Relaxed structures: P63/mmc Zr3Al3C5(0001) on Pnma SrSnO3(010)

10 cells of Zr3Al3C5(0001) on 3 of SrSnO3(010), with [1-100] along [100]; the film is strained by +2.6% and −1.3% in the plane and −0.2% along its normal. The learned potential PET-MAD placed the film on the substrate, for up to three pairs of terminations. DFT then relaxed up to 6 Å on each side of the interface, with the rest of the substrate held and the rest of the film rigid, and the same atoms of each slab alone.

The interface (30 Al, 50 C, 90 O, 30 Sn, 30 Sr and 30 Zr atoms), relaxed in r2SCAN+rVV10:
260
Lattice="0 5.7189 0 -17.1544 0 0 0 0 46.08" pbc="T T F"
O -16.858 0.087 6.81
O -11.14 0.087 6.81
O -5.422 0.087 6.81
O -14.591 2.946 6.811
O -8.872 2.946 6.811
O -3.154 2.946 6.811
Sr -17.061 2.667 6.986
Sr -11.343 2.667 6.986
Sr -5.625 2.667 6.986
Sr -14.381 5.524 6.986
Sr -8.663 5.524 6.986
Sr -2.945 5.524 6.986
O -13.118 1.17 8.611
O -7.4 1.17 8.611
O -1.682 1.17 8.611
O -12.614 4.031 8.607
O -6.896 4.031 8.607
O -1.177 4.031 8.607
Sn -14.285 2.846 8.825
Sn -8.567 2.846 8.825
Sn -2.849 2.846 8.825
Sn -11.445 5.705 8.823
Sn -5.727 5.705 8.823
Sn -0.009 5.705 8.823
O -15.969 1.665 9.103
O -10.251 1.665 9.103
O -4.533 1.665 9.103
O -15.481 4.523 9.102
O -9.763 4.523 9.102
O -4.045 4.523 9.102
Sr -14.318 0.162 10.881
Sr -8.6 0.162 10.881
Sr -2.881 0.162 10.881
O -13.923 2.777 10.853
O -8.205 2.777 10.853
O -2.487 2.777 10.853
Sr -17.131 3.024 10.881
Sr -11.413 3.024 10.881
Sr -5.695 3.024 10.881
O -11.808 5.635 10.853
O -6.09 5.635 10.853
O -0.372 5.635 10.853
O -15.912 1.615 12.593
O -10.194 1.615 12.593
O -4.476 1.615 12.593
O -15.538 4.475 12.593
O -9.819 4.475 12.593
O -4.101 4.475 12.593
Sn -11.436 0 12.875
Sn -5.718 0 12.875
Sn 0 0 12.875
Sn -14.295 2.859 12.875
Sn -8.577 2.859 12.875
Sn -2.859 2.859 12.875
O -13.053 1.244 13.157
O -7.335 1.244 13.157
O -1.617 1.244 13.157
O -12.678 4.103 13.157
O -6.96 4.103 13.157
O -1.242 4.103 13.157
O -16.774 0.071 14.895
O -11.056 0.071 14.895
O -5.338 0.071 14.895
Sr -11.465 2.712 14.895
Sr -5.747 2.712 14.895
Sr -0.029 2.712 14.895
O -14.676 2.93 14.895
O -8.958 2.93 14.895
O -3.24 2.93 14.895
Sr -14.266 5.571 14.895
Sr -8.548 5.571 14.895
Sr -2.83 5.571 14.895
O -13.053 1.244 16.633
O -7.335 1.244 16.633
O -1.617 1.244 16.633
O -12.678 4.103 16.633
O -6.96 4.103 16.633
O -1.242 4.103 16.633
Sn -11.436 0 16.915
Sn -5.718 0 16.915
Sn 0 0 16.915
Sn -14.295 2.859 16.915
Sn -8.577 2.859 16.915
Sn -2.859 2.859 16.915
O -15.912 1.615 17.197
O -10.194 1.615 17.197
O -4.476 1.615 17.197
O -15.538 4.475 17.197
O -9.819 4.475 17.197
O -4.101 4.475 17.197
Sr -14.325 0.148 18.936
Sr -8.606 0.148 18.936
Sr -2.888 0.148 18.936
O -13.915 2.789 18.936
O -8.197 2.789 18.936
O -2.479 2.789 18.936
Sr -17.125 3.007 18.936
Sr -11.407 3.007 18.936
Sr -5.689 3.007 18.936
O -11.817 5.648 18.936
O -6.099 5.648 18.936
O -0.38 5.648 18.936
O -15.878 1.604 20.678
O -10.193 1.613 20.717
O -4.463 1.6 20.681
O -15.55 4.459 20.68
O -9.819 4.472 20.717
O -4.135 4.463 20.679
Sn -5.715 0.01 20.949
Sn -14.298 2.869 20.949
Sn -11.438 0.008 20.958
Sn -8.576 2.868 20.958
Sn -2.861 2.855 20.96
Sn -17.152 5.715 20.959
O -7.291 1.291 21.244
O -1.606 1.253 21.213
O -1.253 4.113 21.213
O -12.722 4.15 21.244
O -13.015 1.293 21.282
O -6.998 4.153 21.282
Sr -17.142 2.66 22.871
Sr -11.509 2.799 22.92
Sr -2.87 5.52 22.873
Sr -8.504 5.658 22.919
O -16.668 0.148 22.969
O -9.022 2.67 23.029
Sr -5.743 2.723 22.966
O -3.343 3.007 22.969
O -10.991 5.53 23.029
Sr -14.268 5.581 22.967
O -5.364 0.202 23.071
O -14.649 3.061 23.071
O -1.713 1.21 24.359
O -12.907 1.355 24.354
O -1.141 4.069 24.359
O -7.105 4.215 24.353
Sn -2.669 2.849 24.935
Sn -0.186 5.708 24.934
Sn -11.374 0.18 24.979
Sn -8.637 3.039 24.979
Sn -14.372 2.776 25.058
Sn -5.643 5.637 25.057
O -7.336 1.538 25.42
O -4.399 1.831 25.435
O -10.456 2.006 25.427
O -12.673 4.397 25.421
O -15.612 4.689 25.435
O -9.555 4.866 25.427
O -16.595 1.821 25.468
O -3.414 4.681 25.469
Al -0.318 1.956 27.078
Al -2.537 4.815 27.078
Al -7.342 1.82 27.238
Al -4.144 1.878 27.216
Al -10.818 2.01 27.236
Al -15.865 4.738 27.217
Al -12.667 4.679 27.238
Al -9.191 4.87 27.235
Al -14.247 1.909 27.442
Al -5.761 4.768 27.441
C -2.266 2.816 27.544
C -0.589 5.676 27.545
C -10.949 0.046 27.855
C -9.061 2.906 27.854
C -14.264 0.001 28.032
C -5.745 2.861 28.032
C -4.063 0.034 28.119
C -15.946 2.893 28.119
C -12.528 2.855 28.066
C -7.481 5.715 28.066
Zr -2.325 0.968 29.429
Zr -0.529 3.828 29.429
Zr -15.966 1.008 29.531
Zr -12.545 0.981 29.526
Zr -9.118 0.996 29.519
Zr -7.463 3.841 29.526
Zr -10.89 3.855 29.519
Zr -4.044 3.867 29.531
Zr -5.715 0.994 29.563
Zr -14.294 3.853 29.563
C -0.583 1.938 30.703
C -2.272 4.797 30.703
C -14.299 1.918 30.796
C -10.849 1.941 30.772
C -7.453 1.927 30.795
C -3.969 1.926 30.762
C -16.04 4.785 30.762
C -12.556 4.786 30.795
C -9.16 4.801 30.772
C -5.71 4.777 30.796
Zr -0.574 0.019 32.121
Zr -2.28 2.878 32.121
Zr -14.291 0.024 32.168
Zr -10.855 0.025 32.159
Zr -7.432 0.022 32.169
Zr -3.991 0.025 32.166
Zr -16.017 2.884 32.166
Zr -12.577 2.881 32.169
Zr -9.154 2.885 32.159
Zr -5.718 2.883 32.168
C -16.009 0.979 33.542
C -12.578 0.979 33.542
C -9.147 0.979 33.542
C -5.716 0.979 33.542
C -2.285 0.979 33.542
C -14.293 3.839 33.542
C -10.862 3.839 33.542
C -7.431 3.839 33.542
C -4 3.839 33.542
C -0.57 3.839 33.542
Zr -14.293 1.92 34.79
Zr -10.862 1.92 34.79
Zr -7.431 1.92 34.79
Zr -4 1.92 34.79
Zr -0.569 1.92 34.79
Zr -16.008 4.779 34.79
Zr -12.577 4.779 34.79
Zr -9.146 4.779 34.79
Zr -5.716 4.779 34.79
Zr -2.285 4.779 34.79
C -14.291 0.029 36.215
C -10.861 0.029 36.215
C -7.43 0.029 36.215
C -3.999 0.029 36.215
C -0.568 0.029 36.215
C -16.007 2.888 36.215
C -12.576 2.888 36.215
C -9.145 2.888 36.215
C -5.714 2.888 36.215
C -2.283 2.888 36.215
Al -16.007 0.978 37.089
Al -12.576 0.978 37.089
Al -9.145 0.978 37.089
Al -5.714 0.978 37.089
Al -2.283 0.978 37.089
Al -14.291 3.838 37.089
Al -10.86 3.838 37.089
Al -7.429 3.838 37.089
Al -3.998 3.838 37.089
Al -0.568 3.838 37.089
C -16.011 0.966 39.055
C -12.58 0.966 39.055
C -9.15 0.966 39.055
C -5.719 0.966 39.055
C -2.288 0.966 39.055
C -14.296 3.826 39.055
C -10.865 3.826 39.055
C -7.434 3.826 39.055
C -4.003 3.826 39.055
C -0.572 3.826 39.055
Al -14.296 0.044 39.247
Al -10.865 0.044 39.247
Al -7.434 0.044 39.247
Al -4.003 0.044 39.247
Al -0.573 0.044 39.247
Al -16.012 2.904 39.247
Al -12.581 2.904 39.247
Al -9.15 2.904 39.247
Al -5.719 2.904 39.247
Al -2.288 2.904 39.247

The strained slab of P63/mmc Zr3Al3C5(0001) alone (30 Al, 50 C and 30 Zr atoms), relaxed in r2SCAN+rVV10:
110
Lattice="0 5.7189 0 -17.1544 0 0 0 0 25.6" pbc="T T F"
Al -14.291 1.899 6.831
Al -10.861 1.899 6.831
Al -7.43 1.899 6.831
Al -3.999 1.899 6.831
Al -0.568 1.899 6.831
Al -16.007 4.758 6.831
Al -12.577 4.759 6.831
Al -9.145 4.758 6.831
Al -5.715 4.759 6.831
Al -2.284 4.758 6.831
C -16.007 2.835 7.327
C -12.576 2.836 7.327
C -9.146 2.835 7.327
C -5.714 2.836 7.327
C -2.284 2.835 7.326
C -14.292 5.695 7.327
C -10.861 5.694 7.327
C -7.43 5.695 7.327
C -3.999 5.695 7.327
C -0.568 5.695 7.326
Zr -16.007 0.973 9.067
Zr -12.576 0.973 9.067
Zr -9.146 0.973 9.067
Zr -5.715 0.973 9.067
Zr -2.284 0.973 9.067
Zr -14.292 3.832 9.067
Zr -10.861 3.832 9.067
Zr -7.43 3.832 9.067
Zr -3.999 3.832 9.067
Zr -0.568 3.832 9.067
C -14.292 1.91 10.263
C -10.861 1.91 10.263
C -7.43 1.91 10.263
C -3.999 1.91 10.263
C -0.568 1.91 10.263
C -16.007 4.769 10.263
C -12.576 4.769 10.263
C -9.146 4.769 10.263
C -5.715 4.769 10.263
C -2.284 4.769 10.263
Zr -14.292 0.001 11.662
Zr -10.861 0.001 11.662
Zr -7.43 0.001 11.662
Zr -3.999 0.001 11.662
Zr -0.568 0.001 11.662
Zr -16.007 2.86 11.662
Zr -12.576 2.86 11.662
Zr -9.146 2.86 11.662
Zr -5.715 2.86 11.662
Zr -2.284 2.86 11.662
C -16.008 0.959 13.047
C -12.577 0.959 13.047
C -9.146 0.959 13.047
C -5.715 0.959 13.047
C -2.284 0.959 13.047
C -14.292 3.818 13.047
C -10.861 3.818 13.047
C -7.43 3.818 13.047
C -4 3.818 13.047
C -0.569 3.818 13.047
Zr -14.292 1.899 14.294
Zr -10.861 1.899 14.294
Zr -7.43 1.899 14.294
Zr -3.999 1.899 14.294
Zr -0.568 1.899 14.294
Zr -16.007 4.759 14.294
Zr -12.576 4.759 14.294
Zr -9.146 4.759 14.294
Zr -5.715 4.759 14.294
Zr -2.284 4.759 14.294
C -14.29 0.008 15.719
C -10.86 0.008 15.719
C -7.429 0.008 15.719
C -3.998 0.008 15.719
C -0.567 0.008 15.719
C -16.006 2.868 15.719
C -12.575 2.868 15.719
C -9.144 2.868 15.719
C -5.713 2.868 15.719
C -2.282 2.868 15.719
Al -16.006 0.958 16.593
Al -12.575 0.958 16.593
Al -9.144 0.958 16.593
Al -5.713 0.958 16.593
Al -2.282 0.958 16.593
Al -14.29 3.817 16.593
Al -10.859 3.817 16.593
Al -7.428 3.817 16.593
Al -3.998 3.817 16.593
Al -0.567 3.817 16.593
C -16.01 0.945 18.559
C -12.579 0.945 18.559
C -9.149 0.945 18.559
C -5.718 0.945 18.559
C -2.287 0.945 18.559
C -14.295 3.805 18.559
C -10.864 3.805 18.559
C -7.433 3.805 18.559
C -4.002 3.805 18.559
C -0.571 3.805 18.559
Al -14.295 0.024 18.751
Al -10.864 0.024 18.751
Al -7.433 0.024 18.751
Al -4.003 0.024 18.751
Al -0.572 0.024 18.751
Al -16.011 2.883 18.751
Al -12.58 2.883 18.751
Al -9.149 2.883 18.751
Al -5.718 2.883 18.751
Al -2.287 2.883 18.751

The interface (30 Al, 50 C, 90 O, 30 Sn, 30 Sr and 30 Zr atoms), relaxed in r2SCAN+rVV10:
260
Lattice="0 5.7189 0 -17.1544 0 0 0 0 46.08" pbc="T T F"
O -16.858 0.087 6.853
O -11.14 0.087 6.853
O -5.422 0.087 6.853
O -14.591 2.946 6.854
O -8.872 2.946 6.854
O -3.154 2.946 6.854
Sr -17.061 2.667 7.029
Sr -11.343 2.667 7.029
Sr -5.625 2.667 7.029
Sr -14.381 5.524 7.029
Sr -8.663 5.524 7.029
Sr -2.945 5.524 7.029
O -12.614 4.031 8.65
O -6.896 4.031 8.65
O -1.177 4.031 8.65
O -13.118 1.17 8.653
O -7.4 1.17 8.653
O -1.682 1.17 8.653
Sn -14.285 2.846 8.867
Sn -8.567 2.846 8.867
Sn -2.849 2.846 8.867
Sn -11.445 5.705 8.866
Sn -5.727 5.705 8.866
Sn -0.009 5.705 8.866
O -15.969 1.665 9.146
O -10.251 1.665 9.146
O -4.533 1.665 9.146
O -15.481 4.523 9.144
O -9.763 4.523 9.144
O -4.045 4.523 9.144
Sr -14.318 0.162 10.924
Sr -8.6 0.162 10.924
Sr -2.881 0.162 10.924
O -13.923 2.777 10.896
O -8.205 2.777 10.896
O -2.487 2.777 10.896
Sr -17.131 3.024 10.923
Sr -11.413 3.024 10.923
Sr -5.695 3.024 10.923
O -11.808 5.635 10.895
O -6.09 5.635 10.895
O -0.372 5.635 10.895
O -15.912 1.615 12.635
O -10.194 1.615 12.635
O -4.476 1.615 12.635
O -15.538 4.475 12.635
O -9.819 4.475 12.635
O -4.101 4.475 12.635
Sn -11.436 0 12.917
Sn -5.718 0 12.917
Sn 0 0 12.917
Sn -14.295 2.859 12.917
Sn -8.577 2.859 12.917
Sn -2.859 2.859 12.917
O -13.053 1.244 13.2
O -7.335 1.244 13.2
O -1.617 1.244 13.2
O -12.678 4.103 13.2
O -6.96 4.103 13.2
O -1.242 4.103 13.2
O -16.774 0.071 14.938
O -11.056 0.071 14.938
O -5.338 0.071 14.938
Sr -11.465 2.712 14.938
Sr -5.747 2.712 14.938
Sr -0.029 2.712 14.938
O -14.676 2.93 14.938
O -8.958 2.93 14.938
O -3.24 2.93 14.938
Sr -14.266 5.571 14.938
Sr -8.548 5.571 14.938
Sr -2.83 5.571 14.938
O -13.053 1.244 16.676
O -7.335 1.244 16.676
O -1.617 1.244 16.676
O -12.678 4.103 16.676
O -6.96 4.103 16.676
O -1.242 4.103 16.676
Sn -11.436 0 16.958
Sn -5.718 0 16.958
Sn 0 0 16.958
Sn -14.295 2.859 16.958
Sn -8.577 2.859 16.958
Sn -2.859 2.859 16.958
O -15.912 1.615 17.24
O -10.194 1.615 17.24
O -4.476 1.615 17.24
O -15.538 4.475 17.24
O -9.819 4.475 17.24
O -4.101 4.475 17.24
Sr -14.325 0.148 18.978
Sr -8.606 0.148 18.978
Sr -2.888 0.148 18.978
O -13.915 2.789 18.978
O -8.197 2.789 18.978
O -2.479 2.789 18.978
Sr -17.125 3.007 18.978
Sr -11.407 3.007 18.978
Sr -5.689 3.007 18.978
O -11.817 5.648 18.978
O -6.099 5.648 18.978
O -0.38 5.648 18.978
O -10.19 1.625 20.697
O -4.465 1.604 20.743
O -15.538 4.466 20.741
O -4.108 4.497 20.696
O -15.945 1.635 20.754
O -9.827 4.463 20.932
Sn -11.468 0.035 21.003
Sn -0.007 0.011 20.996
Sn -8.537 2.838 21.008
Sn -14.289 2.862 20.997
Sn -2.87 2.876 20.983
Sn -5.734 5.715 20.99
O -13.124 1.21 21.143
O -7.362 1.172 21.156
O -1.618 1.262 21.243
O -12.674 4.101 21.261
O -6.921 4.058 21.26
O -1.267 4.127 21.252
Sr -11.313 2.832 22.936
Sr -2.891 5.648 22.899
O -5.412 0.137 23.036
O -11.287 0.348 23.018
O -8.678 2.55 23.048
O -14.629 2.7 23.041
Sr -17.098 2.85 22.993
O -3.302 3.064 22.979
O -16.766 5.547 23.017
Sr -14.248 5.666 23.034
Sr -8.642 0.001 23.071
Sr -5.85 2.762 23.096
O -1.431 1.426 24.283
O -12.783 4.16 24.448
O -10.067 4.231 24.589
O -7.233 4.361 24.632
Sn -2.864 2.742 24.923
Sn -0.111 0.059 24.973
Sn -14.235 2.9 25.037
Sn -11.465 5.61 25.025
Sn -5.638 5.6 25.047
O -3.802 0.931 25.139
O -13.161 1.152 25.14
Sn -8.628 2.931 25.087
O -1.362 4.138 25.059
O -9.89 1.281 25.248
O -6.915 1.5 25.246
O -4.62 3.821 25.197
O -16.034 1.679 25.324
O -15.55 4.495 25.298
Al -3.187 0.912 26.97
Al -13.347 1.095 27.048
Al -1.311 4.002 27.026
Al -9.862 1.125 27.107
Al -4.799 3.821 27.082
Al -6.693 1.266 27.152
Al -16.53 1.476 27.155
Al -15.25 4.303 27.16
C -11.613 0.158 27.348
C -1.224 0.295 27.276
C -3.006 2.946 27.313
C -13.489 3.115 27.329
C -4.971 0.104 27.4
C -9.844 3.071 27.487
Al -11.647 3.903 27.476
C -6.504 3.106 27.644
C -8.245 0.262 27.665
C -15.02 0.395 27.696
C -16.814 3.285 27.677
Al -8.153 4.095 27.674
Al -1.271 0.211 29.337
Al -3.012 2.986 29.338
Al -4.864 0.146 29.382
Al -11.64 0.204 29.387
Al -13.509 3.022 29.372
Al -9.894 3.002 29.477
Al -6.44 3.033 29.544
Al -16.808 3.099 29.547
Al -15.077 0.224 29.556
Al -8.218 0.272 29.557
C -11.674 3.978 30.119
C -3.063 1.118 30.21
C -9.959 1.146 30.349
C -13.34 1.161 30.325
C -8.214 4.011 30.327
C -4.747 3.993 30.306
C -1.376 4.027 30.312
C -6.484 1.146 30.39
C -16.807 1.164 30.371
C -15.077 4.017 30.383
Zr -11.663 2.109 31.728
Zr -4.764 2.107 31.736
Zr -1.358 2.114 31.734
Zr -13.373 4.979 31.739
Zr -3.062 4.967 31.686
Zr -15.082 2.132 31.775
Zr -8.209 2.133 31.788
Zr -16.808 4.993 31.766
Zr -9.925 4.988 31.753
Zr -6.489 4.985 31.766
C -15.078 0.202 33.046
C -11.647 0.202 33.046
C -8.216 0.202 33.046
C -4.785 0.202 33.046
C -1.354 0.202 33.046
C -16.793 3.061 33.046
C -13.363 3.061 33.046
C -9.932 3.061 33.046
C -6.501 3.061 33.046
C -3.07 3.061 33.046
Zr -16.793 1.15 34.427
Zr -13.362 1.15 34.427
Zr -9.931 1.15 34.427
Zr -6.5 1.15 34.427
Zr -3.07 1.15 34.427
Zr -15.078 4.01 34.427
Zr -11.647 4.01 34.427
Zr -8.216 4.01 34.427
Zr -4.785 4.01 34.427
Zr -1.354 4.01 34.427
C -15.079 2.101 35.825
C -11.648 2.101 35.825
C -8.217 2.101 35.825
C -4.786 2.101 35.825
C -1.355 2.101 35.825
C -16.794 4.96 35.825
C -13.364 4.96 35.825
C -9.933 4.96 35.825
C -6.502 4.96 35.825
C -3.071 4.96 35.825
Zr -15.079 0.178 37.023
Zr -11.648 0.178 37.023
Zr -8.217 0.178 37.023
Zr -4.786 0.178 37.023
Zr -1.355 0.178 37.023
Zr -16.794 3.037 37.023
Zr -13.364 3.037 37.023
Zr -9.933 3.037 37.023
Zr -6.502 3.037 37.023
Zr -3.071 3.037 37.023
C -16.792 1.172 38.811
C -13.361 1.172 38.811
C -9.93 1.172 38.811
C -6.499 1.172 38.811
C -3.068 1.172 38.811
C -15.076 4.032 38.811
C -11.645 4.032 38.811
C -8.214 4.032 38.811
C -4.784 4.032 38.811
C -1.353 4.032 38.811
Al -15.077 2.104 39.234
Al -11.646 2.104 39.234
Al -8.215 2.104 39.234
Al -4.784 2.104 39.234
Al -1.353 2.104 39.234
Al -16.792 4.964 39.234
Al -13.361 4.964 39.234
Al -9.931 4.964 39.234
Al -6.5 4.964 39.234
Al -3.069 4.964 39.234

The strained slab of P63/mmc Zr3Al3C5(0001) alone (30 Al, 50 C and 30 Zr atoms), relaxed in r2SCAN+rVV10:
110
Lattice="0 5.7189 0 -17.1544 0 0 0 0 25.6" pbc="T T F"
Al -16.81 1.13 6.832
Al -13.379 1.13 6.832
Al -9.948 1.13 6.832
Al -6.517 1.129 6.832
Al -3.086 1.129 6.832
Al -15.094 3.989 6.832
Al -11.663 3.99 6.832
Al -8.233 3.989 6.832
Al -4.802 3.989 6.832
Al -1.371 3.989 6.832
C -15.094 0.213 7.019
C -11.664 0.214 7.019
C -8.232 0.213 7.02
C -4.802 0.213 7.02
C -1.371 0.213 7.02
C -16.81 3.073 7.02
C -13.379 3.073 7.019
C -9.948 3.073 7.019
C -6.517 3.073 7.02
C -3.086 3.073 7.02
Al -15.094 0.197 8.987
Al -11.663 0.197 8.987
Al -8.232 0.197 8.987
Al -4.801 0.197 8.987
Al -1.37 0.197 8.987
Al -16.809 3.057 8.987
Al -13.379 3.057 8.987
Al -9.948 3.057 8.987
Al -6.517 3.057 8.987
Al -3.086 3.056 8.987
C -16.809 1.152 9.863
C -13.378 1.152 9.863
C -9.947 1.152 9.863
C -6.517 1.152 9.863
C -3.086 1.152 9.863
C -15.094 4.012 9.863
C -11.663 4.012 9.863
C -8.232 4.012 9.863
C -4.801 4.012 9.863
C -1.37 4.012 9.863
Zr -15.094 2.122 11.284
Zr -11.663 2.122 11.284
Zr -8.232 2.122 11.284
Zr -4.801 2.122 11.284
Zr -1.37 2.122 11.284
Zr -16.809 4.981 11.284
Zr -13.378 4.981 11.284
Zr -9.947 4.981 11.284
Zr -6.516 4.981 11.284
Zr -3.086 4.981 11.284
C -15.094 0.202 12.589
C -11.663 0.202 12.589
C -8.232 0.202 12.589
C -4.801 0.202 12.589
C -1.37 0.202 12.589
C -16.809 3.062 12.589
C -13.378 3.062 12.589
C -9.947 3.062 12.589
C -6.516 3.062 12.589
C -3.085 3.062 12.589
Zr -16.809 1.151 13.971
Zr -13.378 1.151 13.971
Zr -9.947 1.151 13.971
Zr -6.516 1.151 13.971
Zr -3.085 1.151 13.971
Zr -15.093 4.01 13.971
Zr -11.662 4.01 13.971
Zr -8.232 4.01 13.971
Zr -4.801 4.01 13.971
Zr -1.37 4.01 13.971
C -15.095 2.102 15.369
C -11.664 2.102 15.369
C -8.233 2.102 15.369
C -4.802 2.102 15.369
C -1.371 2.102 15.369
C -16.81 4.961 15.369
C -13.379 4.961 15.369
C -9.948 4.961 15.369
C -6.518 4.961 15.369
C -3.087 4.961 15.369
Zr -15.095 0.178 16.566
Zr -11.664 0.178 16.566
Zr -8.233 0.178 16.566
Zr -4.802 0.178 16.566
Zr -1.371 0.178 16.566
Zr -16.81 3.038 16.566
Zr -13.379 3.038 16.566
Zr -9.948 3.038 16.566
Zr -6.517 3.038 16.566
Zr -3.086 3.038 16.566
C -16.807 1.173 18.355
C -13.376 1.173 18.355
C -9.946 1.173 18.355
C -6.515 1.173 18.355
C -3.084 1.173 18.355
C -15.092 4.032 18.355
C -11.661 4.032 18.355
C -8.23 4.032 18.355
C -4.799 4.032 18.355
C -1.368 4.032 18.355
Al -15.092 2.105 18.778
Al -11.662 2.105 18.778
Al -8.231 2.105 18.778
Al -4.8 2.105 18.778
Al -1.369 2.105 18.778
Al -16.808 4.964 18.778
Al -13.377 4.964 18.778
Al -9.946 4.964 18.778
Al -6.515 4.964 18.778
Al -3.084 4.964 18.778
